Relaxed point defects in Si2BP (I-42d)

Each is one defect in a periodic cell, named by the atoms that it adds and removes. Nearby atoms may have rearranged, and its site needn't be the most stable one. Unless it was free, the lattice is the bulk crystal's, which may come from another functional.

One interstitial Si atom (B16P16Si33, charge +3, atomic moments summing to 0.5 μB), relaxed in r2SCAN:
65
Lattice="-9.9324 0 0 0 -9.9324 0 -4.9662 -4.9662 9.8626" pbc="T T T"
B -4.972 -9.912 0.015
P -7.459 -7.441 0.007
B -4.978 -4.981 0
B -9.936 -4.934 0.041
Si -8.924 -8.686 1.232
Si -3.967 -8.684 1.232
Si -5.949 -6.236 1.223
Si -8.651 -3.719 1.231
Si -4.06 -3.724 1.236
Si -1.067 -3.714 1.219
Si -5.952 -1.222 1.244
Si -1.019 -1.119 1.197
Si -1.026 -6.324 1.276
B -9.943 -2.518 2.418
P -7.464 -9.945 2.456
P -2.497 -9.925 2.481
B -9.915 -7.479 2.498
B -4.978 -7.476 2.471
P -7.387 -5.019 2.512
P -2.536 -4.984 2.492
B -4.978 -2.474 2.484
Si -8.688 -11.403 3.704
Si -3.731 -11.417 3.707
Si -11.186 -8.456 3.712
Si -6.221 -8.465 3.699
Si -8.689 -6.471 3.716
Si -6.197 -3.483 3.721
Si -3.795 -6.522 3.759
Si -11.205 -3.52 3.814
P -9.952 -9.944 4.928
P -4.97 -9.935 4.924
B -12.418 -7.458 4.942
B -7.441 -7.457 4.937
P -9.916 -4.989 4.949
P -4.968 -4.963 4.95
B -7.465 -2.498 4.924
B -2.499 -12.396 4.962
Si -6.457 -11.172 6.139
Si -8.448 -8.697 6.145
Si -11.421 -11.165 6.186
Si -3.484 -8.702 6.156
Si -11.432 -6.206 6.167
Si -6.466 -6.195 6.16
Si -8.455 -3.722 6.17
Si -3.483 -3.73 6.181
P -9.937 -12.413 7.396
P -4.986 -12.408 7.385
B -7.465 -9.954 7.381
B -12.425 -9.918 7.414
P -9.93 -7.453 7.374
P -4.947 -7.427 7.368
B -12.409 -4.962 7.405
B -7.451 -4.96 7.401
Si -6.214 -8.899 8.5
Si -11.179 -13.885 8.626
Si -6.208 -13.887 8.617
Si -13.658 -10.946 8.611
Si -8.704 -10.933 8.625
Si -11.15 -8.936 8.61
Si -13.662 -5.945 8.618
Si -8.761 -5.898 8.571
B -14.879 -14.862 9.846
P -7.458 -12.42 9.844
P -12.347 -7.401 9.809
P -7.493 -7.434 9.832

One interstitial Si atom (B16P16Si33, charge +1, atomic moments summing to 0.3 μB), loosely relaxed in r2SCAN:
65
Lattice="-9.9324 0 0 0 -9.9324 0 -4.9662 -4.9662 9.8626" pbc="T T T"
B -4.977 -9.924 0.015
P -7.457 -7.442 0.014
B -9.937 -4.963 0.018
Si -8.934 -8.685 1.235
Si -3.986 -8.693 1.231
Si -5.943 -6.237 1.215
Si -8.667 -3.711 1.228
Si -4.067 -3.728 1.236
Si -1.032 -3.693 1.216
Si -5.946 -1.223 1.247
Si -1.007 -1.134 1.199
Si -1.026 -6.326 1.251
P -7.46 -9.941 2.468
P -2.488 -9.916 2.479
B -9.923 -7.475 2.496
B -4.977 -7.475 2.467
P -7.381 -5.01 2.506
P -2.527 -4.975 2.476
B -9.929 -2.493 2.452
B -4.985 -2.479 2.489
Si -8.696 -11.401 3.717
Si -3.73 -11.423 3.701
Si -6.213 -8.452 3.693
Si -11.189 -8.438 3.715
Si -8.697 -6.469 3.705
Si -3.79 -6.507 3.733
Si -6.196 -3.47 3.732
Si -11.181 -3.479 3.816
P -9.956 -9.934 4.931
P -4.965 -9.933 4.918
B -7.444 -7.454 4.932
B -2.497 -7.453 4.939
P -9.92 -4.982 4.944
P -4.97 -4.968 4.946
B -7.465 -2.494 4.93
B -2.502 -12.397 4.968
Si -6.455 -11.175 6.134
Si -8.454 -8.694 6.142
Si -11.419 -11.163 6.186
Si -3.481 -8.697 6.155
Si -11.432 -6.208 6.162
Si -6.469 -6.196 6.161
Si -8.457 -3.727 6.168
Si -3.491 -3.733 6.177
P -9.938 -12.417 7.401
P -4.987 -12.417 7.382
B -7.464 -9.956 7.371
B -12.419 -9.918 7.41
P -9.931 -7.448 7.377
P -4.954 -7.438 7.37
B -12.41 -4.965 7.406
B -7.456 -4.967 7.403
Si -6.22 -8.91 8.508
Si -11.181 -13.892 8.635
Si -6.211 -13.89 8.617
Si -13.654 -10.952 8.606
Si -8.7 -10.937 8.628
Si -11.153 -8.938 8.607
Si -13.665 -5.952 8.621
Si -8.743 -5.926 8.591
B -14.879 -14.865 9.846
P -12.346 -7.403 9.819
P -7.466 -12.435 9.855
B -9.95 -9.949 9.858
P -7.496 -7.444 9.858

One interstitial B atom (B17P16Si32, charge +1), loosely relaxed in r2SCAN:
65
Lattice="-9.9324 0 0 0 -9.9324 0 -4.9662 -4.9662 9.8626" pbc="T T T"
B -4.947 -9.93 0
P -2.486 -7.444 0.002
B -4.983 -4.985 -0.001
B -0.077 -4.847 0.09
P -2.493 -2.59 0.071
B -0.687 -3.22 0.784
Si -0.901 -1.158 1.146
Si -3.956 -8.692 1.231
Si -8.926 -8.645 1.22
Si -5.945 -6.237 1.213
Si -8.712 -3.699 1.22
Si -5.932 -1.225 1.234
Si -1.039 -6.213 1.262
Si -4.037 -3.764 1.265
P -2.464 -9.972 2.44
P -7.448 -9.923 2.43
B -10.004 -2.584 2.385
B -4.96 -7.465 2.473
B -9.939 -7.447 2.474
P -7.409 -5.013 2.491
P -2.522 -4.978 2.485
B -4.986 -2.484 2.485
Si -8.727 -11.424 3.607
Si -3.729 -11.431 3.697
Si -11.18 -8.459 3.683
Si -6.21 -8.453 3.69
Si -8.704 -6.468 3.709
Si -3.734 -6.46 3.712
Si -11.213 -3.512 3.735
Si -6.216 -3.477 3.714
B -2.502 -12.415 4.95
P -9.945 -9.96 4.892
P -4.965 -9.933 4.911
B -12.41 -7.46 4.928
B -7.444 -7.456 4.931
P -9.931 -4.979 4.928
P -4.97 -4.958 4.936
B -7.501 -2.488 4.898
Si -6.467 -11.164 6.125
Si -8.446 -8.708 6.137
Si -3.478 -8.691 6.142
Si -11.426 -11.169 6.163
Si -11.407 -6.211 6.156
Si -6.453 -6.192 6.152
Si -8.468 -3.728 6.158
Si -3.489 -3.719 6.18
P -9.938 -12.409 7.389
P -4.983 -12.362 7.396
B -12.41 -9.904 7.397
B -7.457 -9.95 7.391
P -9.903 -7.455 7.388
P -4.947 -7.426 7.368
B -12.394 -4.963 7.388
B -7.427 -4.95 7.396
Si -6.201 -8.887 8.539
Si -11.169 -13.887 8.617
Si -6.198 -13.855 8.616
Si -8.703 -10.94 8.632
Si -13.685 -10.84 8.631
Si -11.141 -8.931 8.608
Si -13.644 -5.944 8.607
Si -8.666 -5.94 8.615
B -14.846 -14.826 9.819
P -12.347 -7.403 9.819
P -12.435 -12.376 9.85

One interstitial B atom (B17P16Si32, charge +3), loosely relaxed in r2SCAN:
65
Lattice="-9.9324 0 0 0 -9.9324 0 -4.9662 -4.9662 9.8626" pbc="T T T"
B -9.974 -4.812 0.109
Si -1.053 -1.187 1.124
Si -8.945 -8.673 1.217
Si -3.94 -8.672 1.218
Si -5.93 -6.24 1.203
Si -8.503 -3.709 1.224
Si -4.001 -3.717 1.224
B -10.461 -3.62 1.16
Si -5.928 -1.196 1.237
Si -1.056 -6.223 1.318
B -9.953 -2.587 2.329
P -7.487 -9.947 2.429
P -2.48 -9.941 2.461
B -9.925 -7.45 2.47
B -4.973 -7.482 2.459
P -7.35 -5.04 2.529
P -2.574 -5 2.486
B -4.967 -2.469 2.459
Si -8.713 -11.428 3.666
Si -3.731 -11.41 3.687
Si -6.228 -8.47 3.681
Si -11.189 -8.446 3.688
Si -8.697 -6.475 3.71
Si -3.775 -6.481 3.728
Si -11.242 -3.578 3.722
Si -6.179 -3.469 3.713
B -2.477 -12.392 4.917
P -9.954 -9.944 4.906
P -4.973 -9.929 4.911
B -7.432 -7.45 4.924
B -2.49 -7.453 4.924
P -9.923 -4.976 4.918
B -7.475 -2.493 4.899
P -4.966 -4.948 4.951
Si -6.464 -11.153 6.128
Si -8.435 -8.693 6.133
Si -3.493 -8.685 6.144
Si -11.432 -6.201 6.146
Si -11.431 -11.163 6.17
Si -6.466 -6.178 6.154
Si -8.464 -3.714 6.151
Si -3.467 -3.715 6.163
P -9.928 -7.448 7.345
P -9.936 -12.398 7.379
P -4.983 -12.376 7.381
B -12.444 -9.9 7.412
B -7.453 -9.939 7.389
P -4.953 -7.414 7.364
B -12.406 -4.951 7.389
B -7.465 -4.946 7.387
Si -11.179 -13.864 8.608
Si -6.213 -13.876 8.603
Si -13.683 -10.901 8.634
Si -8.701 -10.923 8.619
Si -11.13 -8.932 8.583
Si -6.248 -8.83 8.554
Si -13.669 -5.928 8.601
Si -8.747 -5.916 8.58
B -4.96 -14.869 9.836
P -7.427 -12.384 9.834
P -12.299 -7.365 9.771
P -7.509 -7.417 9.818
B -9.93 -14.845 9.857
P -12.44 -12.386 9.861
B -9.933 -9.928 9.854

One interstitial B atom (B17P16Si32, charge -1), loosely relaxed in r2SCAN:
65
Lattice="-9.9324 0 0 0 -9.9324 0 -4.9662 -4.9662 9.8626" pbc="T T T"
B -4.947 -9.941 0.035
P -2.494 -7.437 0.024
B -4.957 -4.952 0.031
B -0.092 -4.913 0.008
P -7.428 -2.423 0.006
B -9.911 -9.889 0.056
P -2.38 -2.45 0.093
Si -9.078 -3.53 1.121
Si -5.986 -6.191 1.247
Si -3.939 -3.713 1.24
Si -3.978 -8.672 1.263
Si -8.92 -8.636 1.259
Si -1.038 -6.172 1.262
Si -5.947 -1.235 1.269
Si -0.993 -1.168 1.304
P -7.489 -4.931 2.412
P -7.443 -9.915 2.49
P -2.486 -9.871 2.51
B -9.925 -7.403 2.496
B -4.976 -7.43 2.492
P -2.497 -4.949 2.503
B -4.942 -2.481 2.493
B -9.96 -2.428 2.532
Si -8.688 -11.413 3.715
Si -3.714 -11.389 3.718
Si -11.191 -8.409 3.733
Si -6.206 -8.438 3.728
Si -8.662 -6.403 3.71
Si -3.725 -6.446 3.728
Si -11.18 -3.457 3.738
Si -6.214 -3.532 3.67
P -9.948 -9.922 4.931
B -7.468 -2.569 4.885
B -12.423 -12.399 4.964
P -4.973 -9.934 4.963
B -12.422 -7.427 4.988
B -7.436 -7.439 4.975
P -9.934 -4.958 4.957
P -4.965 -4.991 4.97
Si -6.482 -11.28 6.069
Si -11.414 -11.157 6.192
Si -8.471 -8.701 6.152
Si -3.502 -8.669 6.231
Si -11.408 -6.193 6.201
Si -8.456 -3.746 6.183
Si -3.476 -3.73 6.17
Si -6.433 -6.233 6.251
B -7.585 -10.092 7.286
P -9.94 -12.427 7.419
P -4.982 -12.444 7.378
B -12.384 -9.898 7.416
P -9.909 -7.448 7.426
B -7.436 -4.961 7.439
B -12.382 -4.928 7.414
P -4.922 -7.442 7.602
Si -5.883 -9.603 8.021
Si -13.743 -10.841 8.546
Si -8.733 -10.953 8.647
Si -11.164 -13.891 8.652
Si -6.192 -13.891 8.663
Si -11.154 -8.914 8.654
Si -8.65 -5.978 8.671
Si -13.603 -5.866 8.671
B -5.634 -8.196 9.409
P -12.431 -12.372 9.853

One interstitial B atom (B17P16Si32, charge -3), loosely relaxed in r2SCAN:
65
Lattice="-9.9324 0 0 0 -9.9324 0 -4.9662 -4.9662 9.8626" pbc="T T T"
P -7.437 -7.455 0.001
P -2.404 -7.514 0.009
B -9.916 -5.017 0.045
P -7.447 -2.49 0.006
B -4.939 -5.024 0.056
B -3.308 -4.844 0.691
Si -4.261 -3.178 0.93
Si -8.903 -8.713 1.205
Si -3.954 -8.693 1.212
Si -5.957 -6.252 1.244
Si -8.938 -3.728 1.222
Si -5.938 -1.248 1.196
Si -0.955 -1.201 1.204
Si -0.884 -6.333 1.263
P -7.439 -9.943 2.435
P -2.464 -5.152 2.356
B -9.936 -2.479 2.444
P -2.471 -9.944 2.468
B -9.856 -7.539 2.495
B -4.953 -7.481 2.477
P -7.436 -4.977 2.47
B -5.02 -2.407 2.56
Si -11.225 -3.489 3.606
Si -8.689 -11.427 3.666
Si -3.715 -11.423 3.716
Si -11.148 -8.461 3.708
Si -6.203 -8.458 3.69
Si -8.659 -6.497 3.691
Si -3.701 -6.499 3.687
Si -6.21 -3.472 3.71
B -7.454 -12.404 4.916
P -9.914 -9.955 4.933
P -4.935 -9.925 4.944
B -7.415 -7.464 4.942
P -9.94 -4.985 4.858
P -4.937 -4.989 4.904
B -12.391 -2.501 4.929
B -12.395 -7.475 4.951
Si -11.4 -6.204 6.146
Si -8.468 -3.713 6.102
Si -3.469 -3.737 6.147
Si -11.381 -11.2 6.184
Si -6.448 -11.166 6.154
Si -8.429 -8.703 6.157
Si -3.476 -8.685 6.209
Si -6.409 -6.227 6.163
B -7.421 -4.93 7.309
P -9.892 -12.431 7.406
P -4.948 -12.413 7.383
B -12.365 -9.939 7.431
B -7.445 -9.947 7.385
P -9.892 -7.429 7.391
B -12.398 -4.974 7.396
P -4.989 -7.494 7.462
Si -11.16 -13.889 8.609
Si -6.187 -13.923 8.585
Si -13.642 -10.923 8.636
Si -13.649 -5.992 8.603
Si -8.653 -5.872 8.556
Si -8.554 -10.904 8.739
Si -11.096 -8.911 8.674
Si -6.402 -9.053 8.842
B -9.914 -14.88 9.843
P -7.439 -7.262 9.814
B -14.856 -4.961 9.832

One interstitial B atom (B17P16Si32, charge +2, atomic moments summing to 0.4 μB), loosely relaxed in r2SCAN:
65
Lattice="-9.9324 0 0 0 -9.9324 0 -4.9662 -4.9662 9.8626" pbc="T T T"
B -4.951 -9.916 0.001
P -2.456 -2.542 0.033
B -0.065 -4.832 0.089
B -0.712 -3.404 0.946
Si -8.93 -8.66 1.22
Si -3.954 -8.679 1.224
Si -5.941 -6.232 1.209
Si -8.652 -3.714 1.229
Si -5.934 -1.219 1.234
Si -0.986 -1.142 1.178
Si -1.048 -6.213 1.276
Si -4.003 -3.747 1.254
B -9.985 -2.573 2.348
P -7.456 -9.93 2.431
P -2.484 -9.94 2.464
B -4.966 -7.466 2.467
B -9.933 -7.446 2.467
P -7.39 -5.022 2.506
P -2.536 -4.99 2.49
B -4.97 -2.478 2.469
Si -8.706 -11.426 3.622
Si -3.729 -11.423 3.699
Si -6.216 -8.456 3.687
Si -11.181 -8.445 3.691
Si -8.702 -6.469 3.708
Si -3.75 -6.467 3.721
Si -11.223 -3.528 3.72
Si -6.195 -3.477 3.707
B -2.487 -12.406 4.938
P -9.945 -9.956 4.887
P -4.968 -9.929 4.912
B -12.413 -7.454 4.93
B -7.441 -7.453 4.927
P -9.929 -4.973 4.921
P -4.967 -4.954 4.945
B -7.483 -2.492 4.895
Si -6.462 -11.164 6.124
Si -8.444 -8.704 6.13
Si -3.478 -8.689 6.144
Si -11.422 -11.164 6.162
Si -11.418 -6.2 6.154
Si -6.46 -6.188 6.15
Si -8.464 -3.723 6.151
Si -3.481 -3.713 6.176
P -9.935 -12.407 7.383
P -4.983 -12.369 7.396
B -7.462 -9.951 7.379
B -12.414 -9.903 7.4
P -9.908 -7.449 7.372
P -4.95 -7.423 7.364
B -12.405 -4.957 7.393
B -7.44 -4.95 7.391
Si -6.211 -8.895 8.523
Si -11.172 -13.88 8.613
Si -6.205 -13.867 8.611
Si -13.676 -10.858 8.631
Si -8.701 -10.936 8.626
Si -11.134 -8.929 8.6
Si -13.657 -5.941 8.611
Si -8.697 -5.927 8.596
B -14.875 -14.852 9.834
P -12.337 -7.399 9.806
P -12.436 -12.38 9.851
P -7.444 -12.404 9.85
B -9.934 -9.934 9.86

One interstitial B atom (B17P16Si32, charge -2, atomic moments summing to 0.3 μB), loosely relaxed in r2SCAN:
65
Lattice="-9.9324 0 0 0 -9.9324 0 -4.9662 -4.9662 9.8626" pbc="T T T"
P -2.402 -7.519 0
B -9.912 -5.022 0.043
P -7.445 -2.493 0.003
B -4.925 -4.987 0.063
B -3.27 -4.844 0.672
Si -4.266 -3.198 0.958
Si -8.898 -8.718 1.209
Si -3.953 -8.69 1.211
Si -8.937 -3.731 1.222
Si -5.956 -1.234 1.21
Si -0.978 -1.217 1.202
Si -0.885 -6.336 1.267
Si -5.963 -6.227 1.256
P -7.443 -9.942 2.442
P -2.452 -5.154 2.359
B -9.944 -2.485 2.441
P -2.474 -9.94 2.46
B -9.854 -7.541 2.498
B -4.958 -7.475 2.471
P -7.444 -4.968 2.476
B -5.026 -2.402 2.563
Si -11.226 -3.502 3.61
Si -8.694 -11.426 3.669
Si -3.71 -11.408 3.721
Si -11.151 -8.47 3.708
Si -6.201 -8.462 3.693
Si -8.661 -6.487 3.701
Si -3.705 -6.493 3.689
Si -6.217 -3.479 3.718
B -7.459 -12.404 4.918
P -9.916 -9.956 4.933
P -4.936 -9.923 4.943
B -12.398 -7.474 4.946
B -7.415 -7.463 4.942
P -9.94 -4.978 4.869
P -4.939 -4.986 4.906
B -12.393 -2.502 4.925
Si -6.445 -11.167 6.149
Si -11.405 -6.203 6.143
Si -8.464 -3.711 6.115
Si -3.468 -3.742 6.148
Si -11.38 -11.201 6.184
Si -8.428 -8.706 6.153
Si -3.475 -8.688 6.207
Si -6.406 -6.227 6.163
B -7.418 -4.932 7.314
P -9.897 -12.425 7.42
P -4.946 -12.413 7.378
B -12.363 -9.94 7.428
B -7.437 -9.944 7.378
P -9.893 -7.428 7.378
B -12.401 -4.977 7.396
P -4.986 -7.496 7.458
Si -11.161 -13.894 8.609
Si -6.18 -13.926 8.586
Si -13.639 -10.924 8.632
Si -13.649 -5.994 8.601
Si -8.66 -5.873 8.551
Si -8.536 -10.889 8.739
Si -11.093 -8.906 8.661
Si -6.378 -9.052 8.823
B -9.917 -14.884 9.844
P -7.468 -7.295 9.794
B -14.86 -4.971 9.835
P -12.398 -12.42 9.856

One interstitial P atom (B16P17Si32, charge +1), loosely relaxed in r2SCAN:
65
Lattice="-9.9324 0 0 0 -9.9324 0 -4.9662 -4.9662 9.8626" pbc="T T T"
B -0.026 -9.926 0.009
P -7.473 -7.453 0.017
P -2.505 -7.44 0.013
B -4.999 -4.955 0.022
P -2.517 -2.456 0
Si -8.979 -3.803 1.149
Si -5.882 -1.226 1.138
Si -8.964 -8.695 1.238
Si -5.984 -6.214 1.24
Si -1.032 -6.226 1.249
Si -3.982 -3.714 1.237
Si -1.037 -1.234 1.213
Si -3.976 -8.664 1.252
P -7.35 -9.961 2.332
P -7.489 -4.979 2.447
B -10.056 -2.601 2.366
B -4.96 -2.442 2.447
P -2.493 -9.927 2.482
B -9.941 -7.46 2.494
B -4.984 -7.437 2.485
P -2.514 -4.969 2.472
Si -8.378 -1.953 3.042
Si -6.278 -3.408 3.61
Si -3.735 -11.399 3.703
Si -11.224 -8.412 3.705
Si -6.232 -8.431 3.708
Si -8.711 -6.443 3.715
Si -3.763 -6.425 3.701
Si -11.228 -3.495 3.714
P -8.249 -10.539 4.709
B -2.519 -12.414 4.944
P -4.977 -9.904 4.932
P -9.972 -4.962 4.932
P -5.017 -4.915 4.91
B -7.519 -12.387 4.989
B -7.477 -7.433 4.956
B -2.524 -7.426 4.965
P -10.139 -9.768 5.214
Si -11.527 -11.206 6.238
Si -6.428 -11.087 6.227
Si -3.518 -8.673 6.192
Si -11.451 -6.18 6.188
Si -6.467 -6.17 6.151
Si -8.541 -3.726 6.19
Si -3.521 -3.728 6.16
Si -8.477 -8.563 6.304
P -9.979 -12.389 7.42
P -4.979 -12.423 7.404
B -12.474 -9.918 7.444
P -5 -7.427 7.405
B -12.448 -4.945 7.415
B -7.451 -4.933 7.385
B -7.48 -9.891 7.469
P -9.969 -7.359 7.474
Si -11.19 -13.886 8.638
Si -6.225 -13.881 8.634
Si -13.7 -10.946 8.645
Si -11.199 -8.921 8.647
Si -13.687 -5.955 8.635
Si -8.691 -5.906 8.631
Si -8.72 -10.912 8.666
Si -6.227 -8.907 8.664
B -9.895 -14.842 9.842
B -5.017 -9.99 9.845
P -12.436 -7.445 9.859

One interstitial P atom (B16P17Si32, charge +3), loosely relaxed in r2SCAN:
65
Lattice="-9.9324 0 0 0 -9.9324 0 -4.9662 -4.9662 9.8626" pbc="T T T"
B -4.97 -9.914 0.013
P -7.459 -7.442 0.011
B -4.982 -4.977 0
B -9.942 -4.929 0.038
Si -8.928 -8.686 1.234
Si -3.973 -8.685 1.233
Si -5.945 -6.237 1.221
Si -8.602 -3.711 1.236
Si -4.046 -3.725 1.236
P -0.965 -3.717 1.205
Si -5.942 -1.219 1.247
Si -1.046 -1.113 1.188
Si -1.053 -6.334 1.289
B -9.951 -2.527 2.409
P -7.459 -9.942 2.452
P -2.503 -9.92 2.487
B -9.92 -7.483 2.498
B -4.974 -7.472 2.474
P -7.38 -5.029 2.525
P -2.541 -4.985 2.487
B -4.981 -2.48 2.483
Si -8.669 -11.398 3.703
Si -3.738 -11.418 3.709
Si -11.192 -8.456 3.718
Si -6.219 -8.462 3.7
Si -8.699 -6.475 3.719
Si -3.779 -6.5 3.748
Si -6.191 -3.48 3.727
Si -11.226 -3.53 3.826
P -9.958 -9.95 4.921
P -4.973 -9.935 4.926
B -7.444 -7.458 4.936
B -2.491 -7.456 4.943
B -7.464 -2.499 4.926
B -2.505 -12.393 4.97
P -9.92 -4.987 4.952
P -4.968 -4.961 4.956
Si -6.46 -11.173 6.139
Si -8.455 -8.699 6.139
Si -11.422 -11.164 6.188
Si -3.484 -8.7 6.155
Si -11.435 -6.207 6.168
Si -6.471 -6.194 6.159
Si -8.458 -3.723 6.171
Si -3.489 -3.729 6.188
P -9.941 -12.417 7.397
P -4.99 -12.402 7.391
B -7.476 -9.96 7.371
B -12.419 -9.91 7.41
P -9.927 -7.45 7.373
P -4.952 -7.43 7.365
B -12.412 -4.962 7.407
B -7.456 -4.961 7.398
Si -6.242 -8.892 8.485
Si -11.179 -13.89 8.629
Si -6.212 -13.888 8.613
Si -13.644 -10.941 8.611
Si -8.712 -10.936 8.625
Si -11.144 -8.937 8.604
Si -13.671 -5.945 8.616
Si -8.742 -5.917 8.579
B -14.883 -14.862 9.846
P -7.463 -12.427 9.84
P -12.337 -7.391 9.799
P -7.5 -7.432 9.831

One interstitial P atom (B16P17Si32, charge -1), loosely relaxed in r2SCAN:
65
Lattice="-9.9324 0 0 0 -9.9324 0 -4.9662 -4.9662 9.8626" pbc="T T T"
P -7.493 -2.437 0.037
B -4.958 -0.054 0.06
Si -8.951 -8.671 1.207
Si -3.959 -8.669 1.204
Si -5.978 -6.202 1.206
Si -1.043 -6.198 1.165
Si -8.966 -3.713 1.226
Si -3.986 -3.72 1.21
Si -1.018 -1.233 1.212
Si -5.96 -1.247 1.271
P -7.44 -9.915 2.439
B -9.945 -7.403 2.399
B -4.954 -7.433 2.434
P -2.503 -4.977 2.421
P -7.46 -4.948 2.43
P -2.48 -9.92 2.45
B -9.952 -2.473 2.454
B -4.979 -2.502 2.476
Si -8.667 -11.431 3.647
Si -11.192 -8.364 3.617
Si -8.689 -6.416 3.644
Si -3.733 -11.415 3.666
Si -6.202 -8.417 3.658
Si -3.73 -6.425 3.667
Si -11.192 -3.493 3.651
Si -6.228 -3.488 3.7
P -9.733 -9.693 4.707
B -2.559 -2.579 4.839
B -7.471 -12.411 4.928
P -4.976 -9.925 4.898
B -2.487 -7.429 4.901
B -7.383 -7.343 4.865
P -9.945 -4.966 4.898
P -4.983 -4.967 4.937
Si -6.469 -11.159 6.141
Si -8.307 -8.555 6.095
Si -3.515 -8.65 6.117
Si -6.447 -6.165 6.146
Si -8.446 -3.752 6.136
Si -11.428 -6.205 6.155
Si -3.51 -3.75 6.171
Si -11.753 -11.745 6.457
P -10.595 -9.947 6.575
B -7.451 -9.895 7.341
P -4.99 -12.415 7.373
B -12.48 -9.851 7.416
P -9.907 -7.425 7.356
P -4.99 -7.443 7.375
B -12.429 -4.997 7.411
B -7.442 -4.961 7.391
P -9.975 -12.63 7.456
Si -8.86 -10.855 8.44
Si -6.235 -13.868 8.613
Si -13.686 -10.942 8.633
Si -6.219 -8.925 8.598
Si -13.696 -5.963 8.623
Si -8.703 -5.942 8.613
Si -11.181 -14.02 8.704
Si -11.205 -8.83 8.679
B -4.994 -14.88 9.85
P -12.414 -12.434 9.84
P -7.505 -12.363 9.777
B -9.974 -9.907 9.845
P -7.462 -7.443 9.834
B -4.989 -9.907 9.85

One interstitial P atom (B16P17Si32, charge +2, atomic moments summing to 0.4 μB), loosely relaxed in r2SCAN:
65
Lattice="-9.9324 0 0 0 -9.9324 0 -4.9662 -4.9662 9.8626" pbc="T T T"
B -4.981 -9.917 0.005
P -7.457 -7.443 0.008
B -4.974 -4.973 0.002
Si -8.932 -8.688 1.235
Si -3.996 -8.691 1.23
Si -5.941 -6.234 1.217
Si -8.589 -3.708 1.24
Si -4.017 -3.719 1.231
P -0.84 -3.733 1.233
Si -5.935 -1.216 1.247
Si -1.046 -1.135 1.198
Si -1.046 -6.326 1.266
P -7.453 -9.939 2.455
P -2.512 -9.909 2.477
B -9.927 -7.477 2.493
B -4.984 -7.471 2.472
P -7.374 -5.024 2.526
P -2.529 -4.982 2.484
B -9.952 -2.477 2.465
B -4.971 -2.478 2.478
Si -8.663 -11.398 3.714
Si -3.732 -11.413 3.707
Si -6.221 -8.456 3.697
Si -11.201 -8.448 3.708
Si -8.708 -6.469 3.714
Si -3.778 -6.484 3.728
Si -6.183 -3.471 3.728
Si -11.22 -3.51 3.826
P -9.964 -9.948 4.914
P -4.974 -9.932 4.924
B -7.453 -7.454 4.933
B -2.501 -7.45 4.937
B -7.456 -2.497 4.931
B -2.515 -12.396 4.979
P -9.926 -4.98 4.952
P -4.974 -4.964 4.955
Si -6.459 -11.171 6.142
Si -8.465 -8.7 6.135
Si -11.421 -11.165 6.185
Si -3.486 -8.696 6.155
Si -11.442 -6.207 6.164
Si -6.476 -6.195 6.163
Si -8.455 -3.725 6.172
Si -3.502 -3.729 6.192
P -9.942 -12.418 7.397
P -4.998 -12.406 7.399
B -7.485 -9.958 7.364
B -12.413 -9.911 7.406
P -9.939 -7.448 7.365
P -4.962 -7.437 7.368
B -12.421 -4.966 7.409
B -7.464 -4.967 7.402
Si -6.251 -8.903 8.5
Si -11.184 -13.893 8.63
Si -6.219 -13.895 8.62
Si -13.639 -10.946 8.604
Si -8.709 -10.939 8.625
Si -11.139 -8.94 8.602
Si -13.684 -5.95 8.618
Si -8.743 -5.94 8.592
P -12.333 -7.389 9.8
P -7.494 -7.426 9.825
B -14.891 -14.87 9.852
P -7.478 -12.44 9.85
B -4.991 -9.952 9.86

Si in place of one B atom (B15P16Si33, charge +1), loosely relaxed in r2SCAN:
64
Lattice="-9.9324 0 0 0 -9.9324 0 -4.9662 -4.9662 9.8626" pbc="T T T"
B -4.98 -9.922 0.018
Si -0.016 -9.92 0.012
P -7.431 -7.411 0
P -2.528 -7.402 0.014
B -4.982 -4.955 0.018
B -0.015 -4.955 0.019
P -7.437 -2.503 0.014
P -2.532 -2.499 0.002
Si -3.989 -8.676 1.242
Si -5.962 -6.188 1.242
Si -8.948 -3.721 1.248
Si -4.003 -3.719 1.242
Si -5.974 -1.232 1.242
Si -1.016 -6.185 1.251
Si -8.815 -8.528 1.392
Si -1.15 -1.378 1.391
P -7.434 -9.928 2.509
P -2.53 -9.913 2.511
B -9.957 -7.382 2.534
B -4.978 -7.438 2.482
P -7.455 -4.952 2.47
P -2.509 -4.955 2.471
B -9.936 -2.526 2.532
B -4.983 -2.471 2.483
Si -8.71 -11.404 3.725
Si -3.757 -11.407 3.726
Si -11.187 -8.434 3.725
Si -6.208 -8.434 3.725
Si -8.69 -6.404 3.735
Si -3.735 -6.441 3.708
Si -11.205 -3.501 3.733
Si -6.231 -3.467 3.708
B -7.466 -12.401 4.949
B -2.501 -12.405 4.95
P -9.948 -9.919 4.945
P -4.981 -9.92 4.94
B -7.46 -7.439 4.949
B -2.499 -7.443 4.949
P -9.947 -4.953 4.938
P -4.982 -4.954 4.932
Si -11.4 -6.203 6.149
Si -11.436 -11.158 6.176
Si -6.471 -11.135 6.159
Si -8.461 -8.68 6.177
Si -3.494 -8.702 6.162
Si -6.467 -6.181 6.16
Si -8.499 -3.704 6.153
Si -3.498 -3.725 6.161
P -9.951 -12.391 7.407
P -4.977 -12.371 7.365
B -12.43 -9.923 7.417
B -7.463 -9.917 7.417
P -4.989 -7.466 7.368
P -9.947 -7.447 7.407
B -7.52 -4.961 7.365
B -12.374 -4.947 7.364
Si -6.369 -13.745 8.492
Si -13.529 -6.091 8.492
Si -11.17 -13.888 8.636
Si -13.681 -10.913 8.643
Si -8.724 -10.898 8.641
Si -11.174 -8.94 8.642
Si -6.217 -8.926 8.644
Si -8.725 -5.953 8.636
